Relaxed structures: P-4m2 InGaP2(100) [zincblende (110)] on Cmce BaSiN2(010)

2 cells of InGaP2(100) on 1 of BaSiN2(010), with [001] along [100]; the film is strained by −1.9% and −5.0% in the plane and +2.2% along its normal. The learned potential PET-MAD placed the film on the substrate, for up to three pairs of terminations. DFT then relaxed up to 6 Å on each side of the interface, with the rest of the substrate held and the rest of the film rigid, and the same atoms of each slab alone.

The interface (16 Ba, 12 Ga, 12 In, 32 N, 24 P and 16 Si atoms), relaxed in r2SCAN+rVV10:
112
Lattice="5.5994 0 0 0 7.5741 0 0 0 60.48" pbc="T T F"
Ba 2.805 0.371 6.869
Ba 0.004 3.434 6.863
N 0 0.67 7.577
N 2.801 3.132 7.579
N 1.401 5.685 7.665
N 4.201 5.688 7.662
Si 2.802 4.818 8.144
Si 0.002 6.558 8.143
Si 0.003 1.087 9.304
Si 2.803 2.716 9.305
N 1.403 1.901 9.867
N 4.201 1.9 9.868
N 2.803 4.391 9.876
N 0.002 6.987 9.874
Ba 0.001 4.317 10.599
Ba 2.803 7.06 10.596
Ba 0 0.492 12.546
Ba 2.8 3.295 12.546
N 2.8 0.611 13.261
N 0 3.176 13.261
N 1.4 5.681 13.311
N 4.2 5.681 13.311
Si 0 4.85 13.856
Si 2.8 6.511 13.856
Si 2.8 1.063 14.977
Si 0 2.724 14.977
N 1.4 1.893 15.521
N 4.2 1.893 15.521
N 0 4.398 15.571
N 2.8 6.963 15.571
Ba 2.8 4.279 16.287
Ba 0 7.082 16.287
Ba 2.8 0.492 18.231
Ba 0 3.295 18.231
N 0 0.611 18.947
N 2.8 3.176 18.947
N 1.4 5.681 18.996
N 4.2 5.681 18.996
Si 2.8 4.85 19.541
Si 0 6.511 19.541
Si 0 1.063 20.662
Si 2.8 2.724 20.662
N 1.4 1.893 21.207
N 4.2 1.893 21.207
N 2.8 4.398 21.256
N 0 6.963 21.256
Ba 0 4.279 21.972
Ba 2.8 7.082 21.972
Ba 5.59 0.526 23.934
Ba 2.798 3.262 23.945
N 2.777 0.577 24.622
N 0.003 3.209 24.626
N 1.392 5.678 24.62
N 4.195 5.684 24.633
Si 5.595 4.881 25.214
Si 2.788 6.476 25.213
Si 2.779 1.01 26.364
Si 5.596 2.773 26.365
N 1.386 1.89 26.814
N 4.186 1.895 26.765
N 5.591 4.447 26.93
N 2.785 6.909 26.92
Ba 5.556 7.206 27.706
Ba 2.819 4.136 27.776
P 4.157 2.162 30.61
P 4.165 5.927 30.675
Ga 5.221 4.026 31.447
Ga 5.168 0.28 31.485
In 2.87 2.154 32.844
In 2.836 5.953 32.875
P 1.22 0.279 33.08
P 1.239 4.041 33.08
P 4.23 2.16 34.996
P 4.236 5.948 34.997
Ga 5.583 0.271 35.095
Ga 5.585 4.05 35.089
P 1.226 0.27 37.086
In 2.82 2.162 37.088
P 1.226 4.057 37.086
In 2.82 5.949 37.088
Ga 0.009 0.259 39.121
P 4.272 2.151 39.123
Ga 0.009 4.046 39.121
P 4.272 5.938 39.123
P 1.226 0.27 41.157
In 2.82 2.162 41.159
P 1.226 4.057 41.157
In 2.82 5.949 41.159
Ga 0.009 0.259 43.192
P 4.272 2.151 43.194
Ga 0.009 4.046 43.192
P 4.272 5.938 43.194
P 1.226 0.27 45.228
In 2.82 2.162 45.23
P 1.226 4.057 45.228
In 2.82 5.949 45.23
Ga 0.009 0.259 47.263
P 4.272 2.151 47.265
Ga 0.009 4.046 47.263
P 4.272 5.938 47.265
P 1.201 0.261 49.308
In 2.807 2.155 49.274
P 1.201 4.048 49.308
In 2.807 5.942 49.274
P 4.259 2.152 51.333
P 4.259 5.939 51.333
Ga 0.011 0.259 51.387
Ga 0.011 4.046 51.387
In 2.419 2.152 52.977
In 2.419 5.939 52.977
P 0.987 0.259 53.563
P 0.987 4.046 53.563

The strained slab of P-4m2 InGaP2(100) [zincblende (110)] alone (12 Ga, 12 In and 24 P atoms), relaxed in r2SCAN+rVV10:
48
Lattice="5.5994 0 0 0 7.5741 0 0 0 36" pbc="T T F"
P 4.138 2.175 6.539
P 4.138 5.962 6.539
Ga 5.208 0.281 7.304
Ga 5.208 4.069 7.305
In 2.83 2.176 8.739
In 2.829 5.963 8.739
P 1.226 0.282 8.966
P 1.226 4.069 8.966
P 4.216 2.175 10.882
P 4.215 5.962 10.882
Ga 5.567 0.282 10.97
Ga 5.567 4.069 10.97
P 1.205 0.285 12.964
In 2.799 2.177 12.966
P 1.205 4.072 12.964
In 2.799 5.964 12.966
Ga 5.587 0.274 14.999
P 4.251 2.166 15.001
Ga 5.587 4.061 14.999
P 4.251 5.953 15.001
P 1.205 0.285 17.035
In 2.799 2.177 17.037
P 1.205 4.072 17.035
In 2.799 5.964 17.037
Ga 5.587 0.274 19.07
P 4.251 2.166 19.072
Ga 5.587 4.061 19.07
P 4.251 5.953 19.072
P 1.205 0.285 21.106
In 2.799 2.177 21.108
P 1.205 4.072 21.106
In 2.799 5.964 21.108
Ga 5.587 0.274 23.141
P 4.251 2.166 23.143
Ga 5.587 4.061 23.141
P 4.251 5.953 23.143
P 1.18 0.276 25.186
In 2.786 2.17 25.152
P 1.18 4.063 25.186
In 2.786 5.957 25.152
P 4.238 2.167 27.211
P 4.238 5.954 27.211
Ga 5.59 0.274 27.265
Ga 5.59 4.061 27.265
In 2.398 2.167 28.855
In 2.398 5.954 28.855
P 0.966 0.273 29.441
P 0.966 4.06 29.441

The interface (16 Ba, 12 Ga, 12 In, 32 N, 24 P and 16 Si atoms), relaxed in r2SCAN+rVV10:
112
Lattice="5.5994 0 0 0 7.5741 0 0 0 60.48" pbc="T T F"
Ba 2.805 0.371 6.832
Ba 0.004 3.434 6.826
N 0 0.67 7.54
N 2.801 3.132 7.542
N 1.401 5.685 7.628
N 4.201 5.688 7.624
Si 2.802 4.818 8.106
Si 0.002 6.558 8.106
Si 0.003 1.087 9.266
Si 2.803 2.716 9.268
N 1.403 1.901 9.83
N 4.201 1.9 9.831
N 2.803 4.391 9.839
N 0.002 6.987 9.837
Ba 0.001 4.317 10.562
Ba 2.803 7.06 10.559
Ba 0 0.492 12.508
Ba 2.8 3.295 12.508
N 2.8 0.611 13.224
N 0 3.176 13.224
N 1.4 5.681 13.274
N 4.2 5.681 13.274
Si 0 4.85 13.819
Si 2.8 6.511 13.819
Si 2.8 1.063 14.939
Si 0 2.724 14.939
N 1.4 1.893 15.484
N 4.2 1.893 15.484
N 0 4.398 15.534
N 2.8 6.963 15.534
Ba 2.8 4.279 16.25
Ba 0 7.082 16.25
Ba 2.8 0.492 18.194
Ba 0 3.295 18.194
N 0 0.611 18.91
N 2.8 3.176 18.91
N 1.4 5.681 18.959
N 4.2 5.681 18.959
Si 2.8 4.85 19.504
Si 0 6.511 19.504
Si 0 1.063 20.625
Si 2.8 2.724 20.625
N 1.4 1.893 21.17
N 4.2 1.893 21.17
N 2.8 4.398 21.219
N 0 6.963 21.219
Ba 0 4.279 21.935
Ba 2.8 7.082 21.935
Ba 5.597 0.517 23.887
Ba 2.807 3.267 23.901
N 2.787 0.59 24.607
N 0.02 3.19 24.609
N 1.401 5.679 24.593
N 4.205 5.679 24.612
Si 0.01 4.867 25.179
Si 2.797 6.484 25.179
Si 2.801 1.013 26.349
Si 0.006 2.766 26.35
N 1.404 1.891 26.823
N 4.201 1.893 26.777
N 0.008 4.444 26.9
N 2.795 6.906 26.892
Ba 5.573 7.177 27.59
Ba 2.846 4.157 27.682
P 4.46 3.644 30.733
P 4.442 7.438 30.735
In 0.408 1.753 31.068
In 0.294 5.541 31.309
P 2.099 1.761 32.913
Ga 3.493 3.626 32.897
P 2.146 5.542 32.943
Ga 3.482 7.463 32.905
In 0.672 1.761 34.985
P 4.661 3.65 34.973
In 0.67 5.546 34.994
P 4.662 7.443 34.973
P 2.124 1.758 37.022
Ga 3.461 3.653 37.02
P 2.124 5.545 37.022
Ga 3.461 7.44 37.02
In 0.672 1.768 39.058
P 4.678 3.664 39.056
In 0.672 5.556 39.058
P 4.678 7.451 39.056
P 2.124 1.758 41.093
Ga 3.461 3.653 41.091
P 2.124 5.545 41.093
Ga 3.461 7.44 41.091
In 0.672 1.768 43.129
P 4.678 3.664 43.127
In 0.672 5.556 43.129
P 4.678 7.451 43.127
P 2.124 1.758 45.164
Ga 3.461 3.653 45.162
P 2.124 5.545 45.164
Ga 3.461 7.44 45.162
In 0.672 1.768 47.2
P 4.678 3.664 47.198
In 0.672 5.556 47.2
P 4.678 7.451 47.198
Ga 3.437 3.66 49.188
Ga 3.437 7.447 49.188
P 2.091 1.767 49.269
P 2.091 5.554 49.269
P 4.69 3.66 51.192
P 4.69 7.447 51.192
In 0.694 1.766 51.406
In 0.694 5.553 51.406
Ga 3.092 3.659 52.865
Ga 3.092 7.446 52.865
P 2.011 1.764 53.605
P 2.011 5.551 53.605

The strained slab of P-4m2 InGaP2(100) [zincblende (110)] alone (12 Ga, 12 In and 24 P atoms), relaxed in r2SCAN+rVV10:
48
Lattice="5.5994 0 0 0 7.5741 0 0 0 36" pbc="T T F"
P 4.436 3.658 6.553
P 4.436 7.445 6.553
In 0.277 1.764 7.126
In 0.277 5.551 7.126
Ga 3.475 3.658 8.722
Ga 3.475 7.445 8.722
P 2.116 1.764 8.781
P 2.116 5.551 8.781
In 0.66 1.765 10.837
P 4.652 3.659 10.808
In 0.66 5.552 10.837
P 4.652 7.446 10.808
P 2.123 1.762 12.859
Ga 3.46 3.657 12.856
P 2.123 5.549 12.859
Ga 3.46 7.444 12.856
In 0.671 1.773 14.894
P 4.677 3.668 14.892
In 0.671 5.56 14.894
P 4.677 7.455 14.892
P 2.123 1.762 16.93
Ga 3.46 3.657 16.927
P 2.123 5.549 16.93
Ga 3.46 7.444 16.927
In 0.671 1.773 18.965
P 4.677 3.668 18.963
In 0.671 5.56 18.965
P 4.677 7.455 18.963
P 2.123 1.762 21
Ga 3.46 3.657 20.998
P 2.123 5.549 21
Ga 3.46 7.444 20.998
In 0.671 1.773 23.036
P 4.677 3.668 23.034
In 0.671 5.56 23.036
P 4.677 7.455 23.034
Ga 3.436 3.664 25.025
Ga 3.436 7.452 25.025
P 2.09 1.771 25.105
P 2.09 5.558 25.105
P 4.689 3.664 27.028
P 4.689 7.451 27.028
In 0.693 1.77 27.243
In 0.693 5.558 27.243
Ga 3.092 3.663 28.701
Ga 3.092 7.45 28.701
P 2.011 1.769 29.442
P 2.011 5.556 29.442
